Relaxed structures: R-3m Bi4Se3(0001) on I4/mmm Hf3Te2(001)

5 cells of Bi4Se3(0001) on 6 of Hf3Te2(001), with [10-10] along [010]; the film is strained by +3.3% and −0.6% in the plane and −2.0% along its normal. The learned potential PET-MAD placed the film on the substrate, for up to three pairs of terminations. DFT then relaxed up to 6 Å on each side of the interface, with the rest of the substrate held and the rest of the film rigid, and the same atoms of each slab alone.

The interface (20 Bi, 36 Hf, 15 Se and 24 Te atoms), relaxed in r2SCAN+rVV10:
95
Lattice="-7.3601 0 0 -3.6801 -11.0402 0 0 0 43.2" pbc="T T F"
Te -9.195 -9.202 7.057
Te -5.515 -9.202 7.057
Te -9.195 -5.522 7.057
Te -5.515 -5.522 7.057
Te -5.515 -1.842 7.057
Te -1.835 -1.842 7.057
Hf -7.358 -7.362 8.379
Hf -3.678 -7.362 8.379
Hf -7.358 -3.682 8.379
Hf -3.678 -3.682 8.379
Hf -7.358 -0.002 8.379
Hf -3.678 -0.002 8.379
Hf -9.198 -9.202 10.063
Hf -5.518 -9.202 10.063
Hf -9.198 -5.522 10.063
Hf -5.518 -5.522 10.063
Hf -5.518 -1.842 10.063
Hf -1.838 -1.842 10.063
Hf -7.36 -7.36 11.763
Hf -3.68 -7.36 11.763
Hf -7.36 -3.68 11.763
Hf -3.68 -3.68 11.763
Hf -3.68 0 11.763
Hf 0 0 11.763
Te -9.2 -9.2 13.078
Te -5.52 -9.2 13.078
Te -5.52 -5.52 13.078
Te -1.84 -5.52 13.078
Te -5.52 -1.84 13.078
Te -1.84 -1.84 13.078
Te -7.36 -7.36 16.161
Te -3.68 -7.36 16.161
Te -7.36 -3.68 16.161
Te -3.68 -3.68 16.161
Te -3.68 0 16.161
Te 0 0 16.161
Hf -9.2 -9.2 17.476
Hf -5.52 -9.2 17.476
Hf -5.52 -5.52 17.476
Hf -1.84 -5.52 17.476
Hf -5.52 -1.84 17.476
Hf -1.84 -1.84 17.476
Hf -11.037 -11.038 19.186
Hf -7.366 -11.033 19.186
Hf -7.351 -7.366 19.185
Hf -3.692 -7.366 19.186
Hf -7.353 -3.679 19.183
Hf -3.69 -3.679 19.185
Hf -9.204 -9.201 20.883
Hf -5.523 -9.198 20.89
Hf -5.523 -5.519 20.888
Hf -1.843 -5.52 20.868
Hf -5.523 -1.842 20.886
Hf -1.844 -1.838 20.871
Te -7.365 -7.358 22.213
Te -3.681 -7.358 22.217
Te -7.366 -3.68 22.21
Te -3.68 -3.679 22.214
Te -3.683 0 22.215
Te -0.004 -0.001 22.214
Bi -5.508 -10.03 25.44
Bi -5.523 -5.647 25.408
Bi -5.519 -1.272 25.424
Bi -9.179 -7.892 25.47
Bi -1.813 -3.434 25.478
Bi -10.384 -10.107 27.134
Bi -6.688 -7.835 27.149
Bi -3.044 -5.663 27.115
Bi -3.035 -1.207 27.119
Bi -6.681 -3.461 27.154
Se -7.844 -10.072 29.587
Se -4.162 -7.873 29.586
Se -7.848 -5.66 29.589
Se -4.161 -3.45 29.587
Se -0.487 -1.25 29.587
Bi -5.36 -10.069 31.076
Bi -9.04 -7.861 31.076
Bi -5.36 -5.653 31.076
Bi -1.68 -3.445 31.076
Bi -5.36 -1.237 31.076
Se -10.224 -10.066 32.866
Se -6.544 -7.857 32.866
Se -2.864 -5.649 32.866
Se -6.544 -3.441 32.866
Se -2.864 -1.233 32.866
Bi -7.729 -10.062 34.734
Bi -4.049 -7.854 34.734
Bi -7.729 -5.646 34.734
Bi -4.049 -3.437 34.734
Bi -7.729 -1.229 34.734
Se -5.256 -10.061 36.162
Se -8.936 -7.853 36.162
Se -5.256 -5.645 36.162
Se -1.576 -3.437 36.162
Se -5.256 -1.229 36.162

The strained slab of R-3m Bi4Se3(0001) alone (20 Bi and 15 Se atoms), relaxed in r2SCAN+rVV10:
35
Lattice="-7.3601 0 0 -3.6801 -11.0402 0 0 0 24" pbc="T T F"
Bi -5.514 -10.073 6.646
Bi -9.194 -7.865 6.646
Bi -5.514 -5.657 6.646
Bi -1.834 -3.449 6.646
Bi -5.514 -1.241 6.646
Bi -10.39 -10.073 8.334
Bi -6.71 -7.865 8.334
Bi -3.03 -5.657 8.334
Bi -6.71 -3.449 8.334
Bi -3.03 -1.241 8.334
Se -7.864 -10.081 10.82
Se -4.184 -7.873 10.82
Se -7.864 -5.665 10.82
Se -4.184 -3.457 10.82
Se -0.504 -1.249 10.82
Bi -5.383 -10.076 12.309
Bi -9.063 -7.868 12.309
Bi -5.383 -5.66 12.309
Bi -1.703 -3.452 12.309
Bi -5.383 -1.244 12.309
Se -10.247 -10.073 14.099
Se -6.567 -7.865 14.099
Se -2.887 -5.657 14.099
Se -6.567 -3.449 14.099
Se -2.887 -1.241 14.099
Bi -7.751 -10.069 15.967
Bi -4.072 -7.861 15.967
Bi -7.752 -5.653 15.967
Bi -4.072 -3.445 15.967
Bi -7.752 -1.237 15.967
Se -5.279 -10.068 17.395
Se -8.959 -7.86 17.395
Se -5.279 -5.652 17.395
Se -1.599 -3.444 17.395
Se -5.279 -1.236 17.395

The interface (20 Bi, 36 Hf, 15 Se and 24 Te atoms), relaxed in r2SCAN+rVV10:
95
Lattice="-7.3601 0 0 -3.6801 -11.0402 0 0 0 43.2" pbc="T T F"
Te -9.195 -9.202 7.075
Te -5.515 -9.202 7.075
Te -9.195 -5.522 7.075
Te -5.515 -5.522 7.075
Te -5.515 -1.842 7.075
Te -1.835 -1.842 7.075
Hf -7.358 -7.362 8.397
Hf -3.678 -7.362 8.397
Hf -7.358 -3.682 8.397
Hf -3.678 -3.682 8.397
Hf -7.358 -0.002 8.397
Hf -3.678 -0.002 8.397
Hf -9.198 -9.202 10.081
Hf -5.518 -9.202 10.081
Hf -9.198 -5.522 10.081
Hf -5.518 -5.522 10.081
Hf -5.518 -1.842 10.081
Hf -1.838 -1.842 10.081
Hf -7.36 -7.36 11.781
Hf -3.68 -7.36 11.781
Hf -7.36 -3.68 11.781
Hf -3.68 -3.68 11.781
Hf -3.68 0 11.781
Hf 0 0 11.781
Te -9.2 -9.2 13.096
Te -5.52 -9.2 13.096
Te -5.52 -5.52 13.096
Te -1.84 -5.52 13.096
Te -5.52 -1.84 13.096
Te -1.84 -1.84 13.096
Te -7.36 -7.36 16.179
Te -3.68 -7.36 16.179
Te -7.36 -3.68 16.179
Te -3.68 -3.68 16.179
Te -3.68 0 16.179
Te 0 0 16.179
Hf -9.2 -9.2 17.494
Hf -5.52 -9.2 17.494
Hf -5.52 -5.52 17.494
Hf -1.84 -5.52 17.494
Hf -5.52 -1.84 17.494
Hf -1.84 -1.84 17.494
Hf -11.038 -11.037 19.203
Hf -7.363 -11.035 19.204
Hf -7.362 -7.358 19.206
Hf -3.679 -7.358 19.206
Hf -7.358 -3.686 19.204
Hf -3.683 -3.686 19.205
Hf -9.201 -9.2 20.911
Hf -5.522 -9.2 20.907
Hf -5.521 -5.52 20.913
Hf -1.841 -5.52 20.911
Hf -5.52 -1.84 20.905
Hf -1.843 -1.84 20.901
Te -7.362 -7.359 22.23
Te -3.682 -7.362 22.228
Te -7.362 -3.677 22.225
Te -3.682 -3.68 22.228
Te -3.682 0 22.229
Te -0.002 -0.001 22.223
Se -5.525 -2.066 25.342
Se -5.526 -10.904 25.401
Se -9.206 -8.728 25.351
Se -5.526 -6.464 25.373
Se -1.846 -4.312 25.385
Bi -10.419 -10.897 26.817
Bi -6.755 -8.683 26.819
Bi -3.069 -6.485 26.819
Bi -6.744 -4.265 26.816
Bi -3.078 -2.065 26.82
Se -7.901 -10.9 28.644
Se -7.908 -6.481 28.648
Se -4.224 -4.285 28.645
Se -4.234 -8.701 28.652
Se -7.916 -2.071 28.654
Bi -5.429 -10.899 30.466
Bi -9.109 -8.691 30.466
Bi -5.429 -6.483 30.466
Bi -1.748 -4.275 30.466
Bi -5.428 -2.067 30.466
Se -10.293 -10.897 31.936
Se -6.613 -8.689 31.936
Se -2.933 -6.481 31.936
Se -6.613 -4.273 31.936
Se -2.933 -2.065 31.936
Bi -7.781 -10.901 34.453
Bi -4.101 -8.693 34.453
Bi -7.781 -6.485 34.453
Bi -4.101 -4.277 34.453
Bi -7.781 -2.069 34.453
Bi -5.293 -10.9 36.169
Bi -8.973 -8.692 36.169
Bi -5.293 -6.484 36.169
Bi -1.612 -4.276 36.169
Bi -5.293 -2.068 36.169

The strained slab of R-3m Bi4Se3(0001) alone (20 Bi and 15 Se atoms), relaxed in r2SCAN+rVV10:
35
Lattice="-7.3601 0 0 -3.6801 -11.0402 0 0 0 24" pbc="T T F"
Se -5.526 -10.905 6.605
Se -9.206 -8.697 6.605
Se -5.526 -6.489 6.605
Se -1.846 -4.281 6.605
Se -5.526 -2.073 6.605
Bi -10.415 -10.903 8.031
Bi -6.735 -8.695 8.031
Bi -3.055 -6.487 8.031
Bi -6.735 -4.279 8.031
Bi -3.055 -2.071 8.031
Se -7.921 -10.903 9.901
Se -4.241 -8.695 9.901
Se -7.921 -6.487 9.901
Se -4.241 -4.279 9.901
Se -7.921 -2.071 9.901
Bi -5.448 -10.903 11.692
Bi -9.128 -8.695 11.692
Bi -5.448 -6.487 11.692
Bi -1.768 -4.279 11.692
Bi -5.448 -2.071 11.692
Se -10.313 -10.902 13.162
Se -6.633 -8.694 13.162
Se -2.953 -6.486 13.162
Se -6.633 -4.278 13.162
Se -2.953 -2.07 13.162
Bi -7.801 -10.906 15.68
Bi -4.121 -8.698 15.68
Bi -7.801 -6.489 15.68
Bi -4.121 -4.282 15.68
Bi -7.801 -2.074 15.68
Bi -5.312 -10.905 17.395
Bi -8.992 -8.697 17.395
Bi -5.312 -6.489 17.395
Bi -1.632 -4.28 17.395
Bi -5.312 -2.072 17.395
